Relaxed crystal structures

Cu2Mn(PO4)2 (P-1), relaxed in r2SCAN+U:
{"group": "P-1", "cell": {"a": 4.812, "b": 4.867, "c": 7.52, "alpha": 96.81, "beta": 83.14, "gamma": 117.48}, "sites": [["Mn", "1a", 0, 0, 0], ["Cu", "2i", 0.5531, 0.3502, 0.3198], ["P", "2i", 0.3077, 0.6952, 0.2462], ["O", "2i", 0.3136, 0.4006, 0.1438], ["O", "2i", 0.5956, 0.9956, 0.1846], ["O", "2i", 0.0097, 0.7153, 0.2206], ["O", "2i", 0.3512, 0.6431, 0.4379]]}

CuMn(CO3)2 (P2/c), relaxed in r2SCAN+U:
{"group": "P2/c", "cell": {"a": 14.726, "b": 4.603, "c": 5.985, "beta": 103.5}, "sites": [["Cu", "4g", 0.1197, 0.2518, 0.2657], ["Mn", "4g", 0.3698, 0.2471, 0.2667], ["C", "4g", 0.2402, 0.7433, 0.2791], ["C", "2e", 0, 0.7674, 0.25], ["C", "2f", 0.5, 0.746, 0.25], ["O", "4g", 0.2384, 0.0243, 0.2745], ["O", "4g", 0.1739, 0.5973, 0.1534], ["O", "4g", 0.3116, 0.6173, 0.4073], ["O", "2e", 0, 0.4843, 0.25], ["O", "4g", 0.0681, 0.9029, 0.3795], ["O", "2f", 0.5, 0.4675, 0.25], ["O", "4g", 0.4306, 0.8844, 0.125]]}
